Relaxed surfaces of SrAs2O6 (P-31m)

Miller indices refer to the conventional cell with roughly a = 4.9 Å, c = 5.5 Å. A slab's termination, or an adsorbate's site, needn't be the most stable one. Unless it was free, the lattice is the bulk crystal's, which may come from another functional.

A (11-22) slab (12 As, 36 O and 6 Sr atoms), relaxed in r2SCAN+rVV10:
54
Lattice="7.2849 0 0 0 8.4205 0 0 0 24.9871" pbc="T T F"
O 4.299 0 7.514
O 2.137 2.329 7.756
O 2.137 6.092 7.756
O 4.9 2.451 8.013
O 4.9 5.969 8.013
Sr 0.002 0 8.056
As 3.414 1.406 8.29
As 3.414 7.014 8.29
O 2.337 0 8.832
O 6.419 4.21 9.424
Sr 1.626 4.21 9.527
O 6.651 1.584 9.759
As 5.281 2.813 9.751
As 5.281 5.607 9.751
O 6.651 6.836 9.759
O 3.841 1.666 9.987
O 4.126 4.21 10.028
O 3.841 6.755 9.987
O 0.746 0 11.349
As 6.892 1.402 11.604
O 1.004 2.598 11.569
O 5.561 2.638 11.56
O 1.004 5.823 11.569
O 5.561 5.782 11.56
As 6.892 7.019 11.604
Sr 3.211 0 11.678
O 5.723 0 11.838
O 2.388 4.21 13.149
Sr 4.9 4.21 13.309
O 2.55 1.572 13.427
O 7.107 1.612 13.418
As 1.219 2.808 13.383
As 1.219 5.612 13.383
O 2.55 6.849 13.427
O 7.107 6.808 13.418
O 0.081 4.21 13.638
O 3.985 0 14.959
O 4.27 2.545 15.001
O 4.27 5.876 15.001
As 2.83 1.397 15.237
O 1.46 2.626 15.228
O 1.46 5.794 15.228
As 2.83 7.024 15.237
Sr 6.485 0 15.46
O 1.692 0 15.563
O 5.774 4.21 16.155
As 4.697 2.804 16.698
As 4.697 5.617 16.698
Sr 0.824 4.21 16.932
O 3.211 1.759 16.974
O 3.211 6.661 16.974
O 5.974 1.882 17.231
O 5.974 6.539 17.231
O 3.812 4.21 17.473

A (11-22) slab (18 As, 54 O and 9 Sr atoms), relaxed in r2SCAN+rVV10 with the first 27 atoms held:
81
Lattice="7.2849 0 0 0 8.4205 0 0 0 30.418" pbc="T T F"
O 2.377 4.21 13.131
O 2.618 1.612 13.399
O 7.116 1.612 13.398
As 1.224 2.807 13.399
Sr 4.867 4.21 13.399
As 1.224 5.614 13.399
O 2.618 6.809 13.399
O 7.116 6.809 13.398
O 0.071 4.21 13.666
O 3.999 0 14.941
Sr 6.489 0 15.209
As 2.846 1.403 15.209
O 1.453 2.599 15.208
O 4.24 2.599 15.21
O 1.453 5.822 15.208
O 4.24 5.822 15.21
As 2.846 7.017 15.209
O 1.693 0 15.477
O 5.621 4.21 16.752
O 3.075 1.612 17.019
O 5.862 1.612 17.02
As 4.469 2.807 17.019
Sr 0.826 4.21 17.019
As 4.469 5.614 17.019
O 3.075 6.809 17.019
O 5.862 6.809 17.02
O 3.316 4.21 17.287
O 4.299 0 7.515
O 2.13 2.324 7.759
O 2.13 6.096 7.759
O 4.892 2.455 8.017
O 4.892 5.965 8.017
Sr 0.014 0 8.063
As 3.414 1.408 8.289
As 3.414 7.012 8.289
O 2.341 0 8.838
O 6.408 4.21 9.429
Sr 1.619 4.21 9.541
O 6.639 1.588 9.758
As 5.269 2.818 9.761
As 5.269 5.602 9.761
O 6.639 6.833 9.758
O 3.836 1.668 9.989
O 4.112 4.21 10.03
O 3.836 6.752 9.989
O 0.742 0 11.335
As 6.892 1.41 11.591
O 1.003 2.601 11.571
O 5.557 2.649 11.572
O 1.003 5.819 11.571
O 5.557 5.771 11.572
As 6.892 7.01 11.591
Sr 3.204 0 11.661
O 5.725 0 11.849
O 7.253 0 18.569
Sr 2.489 0 18.757
As 6.085 1.41 18.827
O 0.135 2.649 18.846
O 4.689 2.601 18.847
O 0.135 5.771 18.846
O 4.689 5.819 18.847
As 6.085 7.01 18.827
O 4.951 0 19.083
O 1.857 1.668 20.429
O 1.581 4.21 20.388
O 1.857 6.752 20.429
O 6.338 1.588 20.66
As 0.424 2.818 20.657
As 0.424 5.602 20.657
O 6.338 6.833 20.66
Sr 4.074 4.21 20.877
O 6.57 4.21 20.989
O 3.352 0 21.58
As 2.279 1.408 22.129
As 2.279 7.012 22.129
Sr 5.678 0 22.355
O 0.801 2.455 22.401
O 0.801 5.965 22.401
O 3.563 2.324 22.659
O 3.563 6.096 22.659
O 1.394 0 22.903
